Relaxed structures: Pm-3m AuZn(110) on P63mc AlN(11-20)

6 cells of AuZn(110) on 3 of AlN(11-20), with [1-11] along [1-100]; the film is strained by −1.2% and −3.0% in the plane and +2.6% along its normal. The learned potential PET-MAD placed the film on the substrate, for up to three pairs of terminations. DFT then relaxed up to 6 Å on each side of the interface, with the rest of the substrate held and the rest of the film rigid, and the same atoms of each slab alone.

The interface (72 Al, 36 Au, 72 N and 36 Zn atoms), relaxed in r2SCAN+rVV10:
216
Lattice="0 5.3721 0 -14.9154 0 0 0 0 44.8" pbc="T T F"
N -11.808 0.896 6.926
N -6.837 0.896 6.926
N -1.865 0.896 6.926
N -14.293 4.478 6.927
N -9.321 4.478 6.927
N -4.349 4.478 6.927
Al -10.046 0.734 7.097
Al -5.074 0.734 7.097
Al -0.102 0.734 7.097
Al -12.53 4.64 7.094
Al -7.559 4.64 7.094
Al -2.587 4.64 7.094
N -14.324 1.79 8.447
Al -12.428 1.804 8.409
N -9.353 1.79 8.447
Al -7.456 1.804 8.409
N -4.381 1.79 8.447
Al -2.484 1.804 8.409
N -11.838 3.582 8.445
Al -9.943 3.568 8.408
N -6.867 3.582 8.445
Al -4.971 3.568 8.408
N -1.895 3.582 8.445
Al 0.001 3.568 8.408
N -11.853 0.905 10.002
Al -9.953 0.891 10.021
N -6.881 0.905 10.002
Al -4.981 0.891 10.021
N -1.909 0.905 10.002
Al -0.009 0.891 10.021
N -14.338 4.468 10.002
Al -12.438 4.482 10.02
N -9.366 4.468 10.002
Al -7.466 4.482 10.02
N -4.395 4.468 10.002
Al -2.494 4.482 10.02
N -14.333 1.79 11.555
Al -12.438 1.794 11.557
N -9.361 1.79 11.555
Al -7.466 1.794 11.557
N -4.39 1.79 11.555
Al -2.494 1.794 11.557
N -11.848 3.582 11.554
Al -9.952 3.579 11.556
N -6.876 3.582 11.554
Al -4.98 3.579 11.556
N -1.904 3.582 11.554
Al -0.009 3.579 11.556
N -11.849 0.895 13.103
Al -9.952 0.895 13.103
N -6.878 0.895 13.103
Al -4.98 0.895 13.103
N -1.906 0.895 13.103
Al -0.008 0.895 13.103
N -14.335 4.477 13.103
Al -12.438 4.477 13.103
N -9.364 4.477 13.103
Al -7.466 4.477 13.103
N -4.392 4.477 13.103
Al -2.494 4.477 13.103
N -14.335 1.791 14.654
Al -12.438 1.791 14.654
N -9.364 1.791 14.654
Al -7.466 1.791 14.654
N -4.392 1.791 14.654
Al -2.494 1.791 14.654
N -11.849 3.581 14.654
Al -9.952 3.581 14.654
N -6.878 3.581 14.654
Al -4.98 3.581 14.654
N -1.906 3.581 14.654
Al -0.008 3.581 14.654
N -11.849 0.895 16.205
Al -9.952 0.895 16.205
N -6.878 0.895 16.205
Al -4.98 0.895 16.205
N -1.906 0.895 16.205
Al -0.008 0.895 16.205
N -14.335 4.477 16.205
Al -12.438 4.477 16.205
N -9.364 4.477 16.205
Al -7.466 4.477 16.205
N -4.392 4.477 16.205
Al -2.494 4.477 16.205
N -14.335 1.791 17.756
Al -12.438 1.791 17.756
N -9.364 1.791 17.756
Al -7.466 1.791 17.756
N -4.392 1.791 17.756
Al -2.494 1.791 17.756
N -11.849 3.581 17.756
Al -9.952 3.581 17.756
N -6.878 3.581 17.756
Al -4.98 3.581 17.756
N -1.906 3.581 17.756
Al -0.008 3.581 17.756
N -11.851 0.896 19.313
Al -9.953 0.897 19.307
N -6.879 0.9 19.31
Al -4.981 0.896 19.305
N -1.905 0.896 19.309
Al -0.007 0.892 19.307
N -14.335 4.472 19.312
Al -12.438 4.476 19.308
N -9.365 4.477 19.31
Al -7.467 4.481 19.304
N -4.392 4.477 19.308
Al -2.494 4.477 19.306
N -4.391 1.791 20.848
N -14.335 1.78 20.857
Al -12.438 1.79 20.871
N -9.365 1.793 20.853
Al -7.468 1.802 20.862
Al -2.494 1.793 20.863
N -11.85 3.582 20.855
Al -9.954 3.583 20.866
N -6.879 3.591 20.851
Al -4.981 3.581 20.863
N -1.905 3.583 20.852
Al -0.009 3.571 20.865
N -11.84 0.887 22.434
Al -9.953 0.895 22.409
N -6.87 0.904 22.421
Al -4.984 0.892 22.399
N -1.897 0.889 22.422
Al -0.008 0.872 22.41
N -14.327 4.465 22.429
Al -12.439 4.479 22.411
N -9.356 4.49 22.424
Al -7.468 4.499 22.402
N -4.384 4.487 22.42
Al -2.497 4.484 22.405
N -14.294 1.78 23.891
N -9.321 1.824 23.881
Al -7.464 1.848 23.939
N -4.361 1.817 23.871
Al -2.509 1.826 23.935
Al -0.016 3.518 23.942
N -11.809 3.552 23.884
Al -9.954 3.558 23.945
N -6.843 3.587 23.877
Al -4.989 3.558 23.941
N -1.871 3.561 23.879
Al -12.442 1.815 23.961
Zn -4.74 1.046 25.65
Zn -14.654 1.033 25.7
Zn -9.685 1.085 25.67
Zn -12.142 4.317 25.672
Zn -7.183 4.337 25.684
Zn -2.165 4.323 25.687
Au -12.098 1.362 26.538
Au -7.141 1.444 26.472
Au -2.182 1.404 26.453
Au -14.554 3.911 26.466
Au -9.63 4.041 26.505
Au -4.623 3.989 26.457
Zn -8.074 3.264 28.433
Zn -13.433 2.446 28.508
Zn -3.367 0.148 28.595
Zn -10.834 5.313 28.592
Zn -5.744 1.886 28.651
Au -10.725 2.65 28.723
Au -3.304 2.843 28.659
Zn -0.92 3.925 28.74
Au -13.368 5.099 28.748
Au -8.377 0.635 28.819
Au -0.871 1.219 28.919
Au -5.854 4.603 28.917
Au -12.034 1.13 30.912
Zn -12.11 3.801 30.91
Au -9.602 4.486 30.942
Au -4.614 1.018 31.008
Zn -9.52 1.829 31.013
Zn -2.172 2.008 31.044
Au -14.543 2.84 31.024
Au -7.073 2.826 30.986
Zn -4.552 3.675 31.005
Au -2.122 4.673 31.024
Zn -7.118 0.133 31.095
Zn -14.528 0.159 31.088
Zn -10.814 0.148 33.264
Zn -3.356 0.148 33.264
Au -8.328 1.044 33.264
Au -0.87 1.044 33.264
Zn -13.3 1.939 33.264
Zn -5.842 1.939 33.264
Au -10.814 2.834 33.264
Au -3.356 2.834 33.264
Zn -8.328 3.73 33.264
Zn -0.87 3.73 33.264
Au -13.3 4.625 33.264
Au -5.842 4.625 33.264
Zn -14.543 0.15 35.55
Zn -7.085 0.15 35.55
Au -12.058 1.044 35.503
Au -4.601 1.044 35.503
Zn -9.571 1.941 35.55
Zn -2.113 1.941 35.55
Au -14.544 2.835 35.503
Au -7.087 2.835 35.503
Zn -12.057 3.732 35.55
Zn -4.599 3.732 35.55
Au -9.573 4.626 35.503
Au -2.115 4.626 35.503
Au -8.328 1.042 37.797
Au -0.87 1.042 37.797
Au -10.813 2.833 37.797
Au -3.356 2.833 37.797
Au -13.299 4.623 37.797
Au -5.842 4.623 37.797
Zn -10.813 0.148 37.911
Zn -3.355 0.148 37.911
Zn -13.299 1.939 37.911
Zn -5.841 1.939 37.911
Zn -8.327 3.73 37.911
Zn -0.869 3.73 37.911

The strained slab of Pm-3m AuZn(110) alone (36 Au and 36 Zn atoms), relaxed in r2SCAN+rVV10:
72
Lattice="0 5.3721 0 -14.9154 0 0 0 0 25.6" pbc="T T F"
Zn -14.532 0.184 7.029
Zn -7.068 0.165 7.026
Zn -9.554 1.953 7.031
Zn -2.097 1.961 7.035
Zn -4.585 3.749 7.03
Zn -12.042 3.768 7.026
Au -12.048 1.079 7.13
Au -4.584 1.059 7.133
Au -7.067 2.849 7.13
Au -14.53 2.871 7.13
Au -9.55 4.636 7.131
Au -2.097 4.644 7.127
Zn -10.8 0.173 9.362
Zn -3.34 0.171 9.37
Au -8.316 1.07 9.445
Au -0.856 1.069 9.447
Zn -13.287 1.969 9.37
Zn -5.828 1.967 9.372
Au -10.8 2.859 9.443
Au -3.34 2.857 9.439
Zn -8.31 3.755 9.374
Zn -0.856 3.755 9.379
Au -13.289 4.653 9.443
Au -5.828 4.652 9.452
Zn -14.527 0.167 11.688
Zn -7.075 0.172 11.69
Au -12.042 1.068 11.659
Au -4.585 1.061 11.658
Zn -9.556 1.969 11.687
Zn -2.099 1.966 11.688
Au -14.526 2.852 11.664
Au -7.068 2.854 11.664
Zn -4.583 3.748 11.687
Zn -12.042 3.757 11.684
Au -9.561 4.652 11.659
Au -2.101 4.651 11.662
Zn -10.801 0.168 13.927
Zn -3.343 0.168 13.927
Au -8.315 1.063 13.927
Au -0.857 1.063 13.927
Zn -13.286 1.958 13.927
Zn -5.829 1.958 13.927
Au -10.801 2.853 13.927
Au -3.343 2.853 13.927
Zn -8.315 3.749 13.927
Zn -0.857 3.749 13.927
Au -13.286 4.644 13.927
Au -5.829 4.644 13.927
Zn -14.53 0.17 16.213
Zn -7.072 0.17 16.213
Au -12.045 1.064 16.167
Au -4.587 1.064 16.167
Zn -9.558 1.96 16.213
Zn -2.1 1.96 16.213
Au -14.531 2.854 16.167
Au -7.073 2.854 16.167
Zn -12.044 3.751 16.213
Zn -4.586 3.751 16.213
Au -9.559 4.645 16.167
Au -2.101 4.645 16.167
Au -8.314 1.061 18.46
Au -0.856 1.061 18.46
Au -10.8 2.852 18.46
Au -3.342 2.852 18.46
Au -13.286 4.642 18.46
Au -5.828 4.642 18.46
Zn -10.8 0.167 18.574
Zn -3.342 0.167 18.574
Zn -13.285 1.958 18.574
Zn -5.828 1.958 18.574
Zn -8.314 3.749 18.574
Zn -0.856 3.749 18.574
